Relaxed point defects in C2B9N9 (Pm)

Each is one defect in a periodic cell, named by the atoms that it adds and removes. Nearby atoms may have rearranged, and its site needn't be the most stable one. Unless it was free, the lattice is the bulk crystal's, which may come from another functional.

N in place of one B atom (B53C12N55, charge -1, atomic moments summing to 0.7 μB), loosely relaxed in r2SCAN+rVV10:
120
Lattice="-8.6461 0 -0.005 -0.0074 0 -9.7946 0 -12.4898 0" pbc="T T T"
C -2.203 -11.267 -9.751
B -8.636 -9.99 -9.758
N -7.185 -10.035 -9.77
B -2.132 -8.743 -9.793
N -0.685 -8.741 -9.753
N -0.688 -6.248 -9.756
B -8.619 -5.006 -9.766
N -7.18 -4.986 -9.784
B -6.454 -3.736 -9.755
B -2.136 -3.742 -9.771
C -6.523 -11.271 -9.738
C -5.11 -11.276 -9.726
C -0.787 -11.276 -9.735
N -5.019 -3.753 -9.744
N -0.696 -3.755 -9.745
B -8.64 -2.505 -9.737
N -7.188 -2.462 -9.725
B -4.319 -2.505 -9.725
N -2.865 -2.461 -9.737
C -6.524 -1.222 -9.712
C -5.111 -1.217 -9.704
C -2.199 -1.221 -9.724
C -0.786 -1.219 -9.721
C -7.27 -0.003 -9.718
C -4.405 0 -9.713
C -2.947 -0.003 -9.725
C -0.081 -0.002 -9.721
B -5.055 -8.739 -6.659
B -7.214 -7.497 -6.666
N -5.78 -7.497 -6.746
B -5.056 -6.257 -6.658
B -5.054 -11.242 -6.553
B -7.211 -9.993 -6.591
N -5.771 -9.992 -6.596
B -2.892 -9.991 -6.564
N -1.449 -9.993 -6.552
N -7.936 -8.746 -6.618
N -3.615 -8.747 -6.614
B -0.731 -8.743 -6.591
B -2.899 -7.497 -6.619
N -1.456 -7.497 -6.597
B -0.732 -6.252 -6.589
N -7.937 -6.247 -6.615
N -3.615 -6.246 -6.612
B -7.212 -5.001 -6.587
N -5.772 -5.002 -6.592
B -2.894 -5.003 -6.56
N -7.933 -11.241 -6.542
N -3.612 -11.241 -6.532
B -0.73 -11.243 -6.537
N -1.45 -5 -6.549
N -7.936 -3.752 -6.538
B -5.056 -3.752 -6.545
N -3.614 -3.753 -6.528
B -0.732 -3.751 -6.529
B -7.215 -2.503 -6.522
N -5.774 -2.5 -6.515
B -2.893 -2.503 -6.509
N -1.451 -2.5 -6.504
N -7.932 -1.252 -6.51
B -5.051 -1.25 -6.514
N -3.609 -1.252 -6.501
B -0.728 -1.25 -6.51
B -7.213 -0.001 -6.528
N -5.772 -0.003 -6.511
B -2.891 0.001 -6.514
N -1.449 -0.003 -6.5
N -5.897 -7.486 -3.844
N -6.545 -8.679 -3.469
N -6.546 -6.297 -3.46
B -7.979 -8.718 -3.41
N -0.06 -7.488 -3.43
B -7.98 -6.259 -3.401
B -5.783 -12.463 -3.268
N -4.342 -12.468 -3.272
B -1.462 -12.478 -3.277
N -0.014 -12.478 -3.302
B -7.939 -11.222 -3.319
N -6.496 -11.193 -3.295
N -2.186 -11.228 -3.26
B -1.468 -9.978 -3.294
N -0.022 -9.98 -3.334
B -5.772 -9.915 -3.284
B -1.481 -7.489 -3.285
B -5.773 -5.063 -3.267
B -1.468 -5 -3.277
N -0.023 -4.996 -3.316
B -7.941 -3.754 -3.299
N -6.497 -3.784 -3.271
B -5.785 -2.511 -3.256
N -4.343 -2.509 -3.251
B -1.464 -2.497 -3.264
N -0.016 -2.498 -3.279
B -7.943 -1.242 -3.286
N -6.5 -1.243 -3.269
B -3.627 -1.242 -3.267
N -2.182 -1.243 -3.268
B -3.632 -11.2 -3.224
N -2.184 -8.737 -3.229
N -2.185 -6.24 -3.225
B -3.633 -3.777 -3.204
N -2.186 -3.749 -3.232
N -4.341 -9.929 -3.111
N -4.342 -5.048 -3.093
B -3.586 -8.691 -2.854
B -3.586 -6.288 -2.846
N -4.097 -7.491 -2.229
B -4.273 -7.496 -0.627
N -5.015 -8.758 -0.199
N -5.016 -6.235 -0.195
B -6.428 -8.764 -0.097
N -7.169 -7.508 -0.098
N -2.836 -7.51 -0.05
B -6.432 -6.248 -0.101
B -4.303 -5.018 -0.055
B -4.319 -9.979 -0.038
N -2.854 -10.032 -0.013
B -8.602 -7.495 -0.01
B -2.132 -6.269 -0.005
N -2.85 -4.99 -0.032

B in place of one C atom (B109C23N108, charge -1), relaxed in r2SCAN+rVV10:
240
Lattice="-8.6387 0 9.7896 8.6536 0 9.7996 -8.6461 12.4898 -0.005" pbc="T T T"
N -1.435 -0.001 3.248
B 1.449 -0.001 3.214
N -3.596 1.248 3.245
B -0.713 1.246 3.23
N 0.727 1.249 3.234
B -2.875 2.495 3.247
N -1.435 2.498 3.248
B -7.199 9.994 3.242
N -5.758 9.99 3.248
B -9.359 11.242 3.23
N -7.919 11.239 3.234
B -5.038 11.243 3.222
B -5.038 3.744 3.257
N -3.597 3.747 3.258
B -0.715 3.744 3.253
N -5.758 4.995 3.265
B -2.877 4.995 3.263
N -1.436 4.996 3.266
B -5.039 6.244 3.266
N -3.597 6.244 3.269
B -7.2 7.494 3.263
N -5.758 7.493 3.268
B -2.877 7.495 3.265
N -7.92 8.741 3.26
B -5.039 8.745 3.256
N -3.597 8.742 3.262
N -4.321 0.004 6.479
B -1.44 0.005 6.486
N 0.001 0.005 6.474
B 2.883 0.005 6.479
N 4.324 0.005 6.475
N -6.483 1.253 6.484
B -3.603 1.251 6.493
N -2.16 1.254 6.488
B 0.721 1.252 6.483
N 2.162 1.254 6.482
B -5.763 2.498 6.506
N -4.322 2.503 6.5
B -1.441 2.5 6.504
N 0.001 2.503 6.503
B 2.882 2.5 6.5
B -7.925 3.748 6.519
B -3.603 3.749 6.517
N -6.484 3.751 6.521
N -2.161 3.752 6.523
B 0.72 3.75 6.516
N 2.162 3.752 6.524
N -8.645 4.999 6.531
B -5.764 4.998 6.528
N -4.322 5.001 6.529
B -1.441 5 6.53
N 0.001 5.001 6.534
B -7.925 6.248 6.531
N -6.484 6.249 6.534
B -3.603 6.25 6.532
N -2.161 6.251 6.538
B 0.72 6.251 6.537
B -10.087 7.499 6.527
N -8.645 7.498 6.531
B -5.764 7.499 6.528
N -4.323 7.499 6.534
B -1.441 7.501 6.535
N 0.001 7.5 6.541
N -10.806 8.747 6.523
B -7.926 8.749 6.516
N -6.484 8.748 6.523
N -2.161 8.749 6.532
B -3.602 8.75 6.521
B -10.087 9.999 6.503
N -8.645 9.997 6.502
B -5.764 10 6.501
N -4.322 9.997 6.506
B -1.44 10.001 6.514
B -12.248 11.247 6.489
N -10.806 11.245 6.485
B -7.925 11.248 6.481
N -6.484 11.246 6.479
B -3.601 11.248 6.487
N -2.161 11.246 6.49
C -9.426 1.206 9.818
B -6.522 1.241 9.815
C -5.031 1.217 9.821
C -2.175 1.214 9.827
C -0.762 1.209 9.828
C 2.139 1.212 9.826
C 3.549 1.209 9.828
C 6.46 1.21 9.828
B -8.636 2.513 9.805
N -7.207 2.525 9.806
B -4.279 2.492 9.808
N -2.822 2.463 9.815
B 0.027 2.493 9.814
N 1.478 2.454 9.816
B 4.343 2.493 9.815
N 5.79 2.455 9.818
B -10.776 3.73 9.798
B -6.454 3.745 9.797
B -2.105 3.725 9.804
N -0.668 3.748 9.806
B 2.208 3.722 9.806
N 3.642 3.748 9.807
N -9.35 3.765 9.799
N -5.003 3.754 9.8
N -11.499 4.988 9.795
B -8.616 5.003 9.793
N -7.174 5.009 9.795
B -4.287 4.988 9.796
N -2.84 4.978 9.8
B 0.043 4.993 9.8
N 1.483 4.977 9.804
B 4.356 4.998 9.802
B -10.777 6.248 9.793
N -5.006 6.242 9.797
B -2.124 6.234 9.799
N -0.682 6.235 9.803
B 2.198 6.239 9.802
N 3.638 6.243 9.804
N -9.337 6.25 9.795
B -6.45 6.253 9.793
B -12.935 7.493 9.797
N -11.493 7.508 9.799
B -8.613 7.492 9.796
N -7.171 7.512 9.799
B -4.286 7.482 9.799
N -2.846 7.494 9.804
B 0.036 7.481 9.807
N 1.476 7.492 9.81
N -13.653 8.731 9.807
N -9.329 8.737 9.805
N -5.008 8.729 9.807
B -2.123 8.748 9.811
N -0.689 8.72 9.815
B 2.202 8.75 9.816
B -10.767 8.766 9.804
B -6.442 8.76 9.804
B -12.958 9.998 9.816
N -11.494 10.028 9.817
B -8.623 9.987 9.813
N -7.172 10.027 9.816
B -4.309 9.98 9.815
N -2.863 10.013 9.82
B 0.012 9.975 9.824
N 1.462 10 9.829
C -0.799 11.25 9.833
C -15.176 11.256 9.824
C -13.745 11.267 9.828
C -10.821 11.264 9.826
C -9.409 11.268 9.826
C -6.509 11.267 9.824
C -5.098 11.267 9.826
C -2.204 11.257 9.828
C -15.941 12.437 9.822
C -13.018 12.486 9.825
C -11.559 12.478 9.828
C -8.708 12.484 9.826
C -7.251 12.484 9.827
C -4.393 12.483 9.826
C -2.94 12.481 9.828
C -0.085 12.458 9.83
N -5.75 -0.001 13.027
B -2.868 -0.001 13.03
B 1.456 -0.001 13.042
B 5.78 -0.001 13.037
B -5.03 1.246 13.007
N -3.587 1.248 13.035
B -0.707 1.246 13.038
N 0.735 1.248 13.047
B 3.616 1.246 13.041
B -7.191 2.494 13.024
N -5.751 2.498 13.034
B -2.869 2.494 13.038
N -1.427 2.497 13.047
B 1.454 2.495 13.05
N -7.913 3.747 13.044
B -5.032 3.743 13.04
N -3.589 3.746 13.047
B -7.192 4.993 13.049
B -11.515 9.994 13.04
N -10.073 9.99 13.049
B -7.192 9.993 13.049
B -2.868 9.992 13.049
N -12.233 11.24 13.033
B -9.353 11.242 13.036
N -7.911 11.239 13.045
B -5.03 11.241 13.039
N -3.589 11.239 13.044
N -5.75 12.488 13.049
N -1.426 -0.001 13.051
N 2.895 2.498 13.051
B -0.708 3.744 13.053
N 0.734 3.746 13.057
N -5.751 4.995 13.054
B -2.87 4.993 13.055
N -1.428 4.995 13.062
B 1.454 4.994 13.062
B -9.354 6.244 13.057
N -7.913 6.244 13.06
B -5.031 6.243 13.057
N -3.589 6.244 13.062
B -0.708 6.243 13.064
N 0.734 6.244 13.067
N -10.074 7.493 13.06
B -7.192 7.493 13.058
N -5.751 7.492 13.062
B -2.869 7.493 13.061
N -1.428 7.492 13.066
B -9.354 8.744 13.053
N -7.912 8.742 13.057
B -5.031 8.743 13.056
N -3.589 8.741 13.059
B -0.708 8.743 13.057
N -5.751 9.99 13.051
N -1.428 9.99 13.052
B -1.431 0.005 16.284
N 0.009 0.005 16.278
B 2.891 0.004 16.295
B -3.593 1.252 16.278
N -2.154 1.254 16.279
B 0.731 1.251 16.293
N -4.315 2.503 16.295
B -1.432 2.499 16.3
N 0.008 2.502 16.302
B -3.595 3.75 16.31
N -2.154 3.751 16.318
B -5.757 5 16.321
N -4.316 5 16.326
B -1.433 4.999 16.326
N -6.477 6.25 16.331
B -3.595 6.249 16.327
N -2.154 6.249 16.333
B -5.757 7.5 16.328
N -4.315 7.498 16.33
N -6.476 8.748 16.327
B -3.595 8.749 16.317
B -7.918 8.751 16.321
N -8.638 9.998 16.309
B -5.756 10 16.308
N -4.314 9.995 16.302
B -7.916 11.249 16.294
N -6.476 11.245 16.287
